Relaxed structures from a DFT study of the etch step HF(g) → F (on 2 Cu) + H (on 2 Cu) (HF breaking its H-F bond) on bare Cu(100)

They can include metastable forms and reference structures, such as a clean host or a free molecule. Learned potentials proposed many of the starting structures, and made any amorphous part.

A slab (Cu64FH), relaxed in r2SCAN+rVV10 with the first 32 atoms held:
66
Lattice="10.07 0 0 0 10.07 0 0 0 20" pbc="T T F"
Cu 1.259 1.259 6
Cu 3.776 1.259 6
Cu 6.294 1.259 6
Cu 8.811 1.259 6
Cu 1.259 3.776 6
Cu 3.776 3.776 6
Cu 6.294 3.776 6
Cu 8.811 3.776 6
Cu 1.259 6.294 6
Cu 3.776 6.294 6
Cu 6.294 6.294 6
Cu 8.811 6.294 6
Cu 1.259 8.811 6
Cu 3.776 8.811 6
Cu 6.294 8.811 6
Cu 8.811 8.811 6
Cu 0 0 7.78
Cu 2.518 0 7.78
Cu 5.035 0 7.78
Cu 7.552 0 7.78
Cu 0 2.518 7.78
Cu 2.518 2.518 7.78
Cu 5.035 2.518 7.78
Cu 7.552 2.518 7.78
Cu 0 5.035 7.78
Cu 2.518 5.035 7.78
Cu 5.035 5.035 7.78
Cu 7.552 5.035 7.78
Cu 0 7.552 7.78
Cu 2.518 7.552 7.78
Cu 5.035 7.552 7.78
Cu 7.552 7.552 7.78
Cu 1.258 1.259 9.578
Cu 3.775 1.259 9.576
Cu 6.295 1.259 9.577
Cu 8.811 1.261 9.578
Cu 1.256 3.776 9.578
Cu 3.774 3.775 9.574
Cu 6.295 3.774 9.572
Cu 8.811 3.776 9.577
Cu 1.259 6.293 9.577
Cu 3.778 6.297 9.584
Cu 6.29 6.298 9.582
Cu 8.813 6.291 9.572
Cu 1.258 8.813 9.576
Cu 3.781 8.807 9.586
Cu 6.291 8.809 9.584
Cu 8.812 8.813 9.575
Cu 0 -0.001 11.312
Cu 2.517 0.001 11.312
Cu 5.034 0.01 11.312
Cu 7.553 0.001 11.311
Cu -0.001 2.518 11.315
Cu 2.518 2.518 11.312
Cu 5.035 2.517 11.313
Cu 7.551 2.522 11.314
Cu 2.516 5.035 11.311
Cu 5.037 5.019 11.304
Cu 7.546 5.04 11.316
Cu 10.065 5.037 11.315
Cu 7.569 7.549 11.305
Cu 0.002 7.552 11.313
Cu 2.509 7.554 11.312
Cu 5.03 7.558 11.345
H 6.198 6.377 13.275
F 5.648 6.944 13.784

A slab (Cu64FH), relaxed in r2SCAN+rVV10 with the first 32 atoms held:
66
Lattice="10.07 0 0 0 10.07 0 0 0 20" pbc="T T F"
Cu 1.259 1.259 6
Cu 3.776 1.259 6
Cu 6.294 1.259 6
Cu 8.811 1.259 6
Cu 1.259 3.776 6
Cu 3.776 3.776 6
Cu 6.294 3.776 6
Cu 8.811 3.776 6
Cu 1.259 6.294 6
Cu 3.776 6.294 6
Cu 6.294 6.294 6
Cu 8.811 6.294 6
Cu 1.259 8.811 6
Cu 3.776 8.811 6
Cu 6.294 8.811 6
Cu 8.811 8.811 6
Cu 0 0 7.78
Cu 2.518 0 7.78
Cu 5.035 0 7.78
Cu 7.552 0 7.78
Cu 0 2.518 7.78
Cu 2.518 2.518 7.78
Cu 5.035 2.518 7.78
Cu 7.552 2.518 7.78
Cu 0 5.035 7.78
Cu 2.518 5.035 7.78
Cu 5.035 5.035 7.78
Cu 7.552 5.035 7.78
Cu 0 7.552 7.78
Cu 2.518 7.552 7.78
Cu 5.035 7.552 7.78
Cu 7.552 7.552 7.78
Cu 1.258 1.263 9.577
Cu 3.775 1.259 9.576
Cu 6.294 1.258 9.575
Cu 8.812 1.259 9.578
Cu 1.259 3.778 9.578
Cu 3.773 3.774 9.572
Cu 6.296 3.775 9.574
Cu 8.814 3.775 9.578
Cu 1.256 6.292 9.572
Cu 3.782 6.299 9.583
Cu 6.292 6.298 9.584
Cu 8.812 6.292 9.577
Cu 1.258 8.815 9.573
Cu 3.78 8.809 9.584
Cu 6.288 8.806 9.587
Cu 8.811 8.811 9.575
Cu 2.515 0.002 11.31
Cu 5.035 0.012 11.313
Cu 7.552 -0.001 11.311
Cu 10.069 -0.001 11.313
Cu 0.001 2.518 11.316
Cu 2.519 2.522 11.315
Cu 5.035 2.517 11.314
Cu 7.552 2.517 11.313
Cu 0.003 5.037 11.315
Cu 2.523 5.044 11.317
Cu 5.032 5.017 11.302
Cu 7.552 5.033 11.31
Cu 0 7.553 11.313
Cu 2.501 7.551 11.302
Cu 5.041 7.558 11.348
Cu 7.565 7.552 11.313
H 3.875 6.405 13.29
F 4.452 6.968 13.773
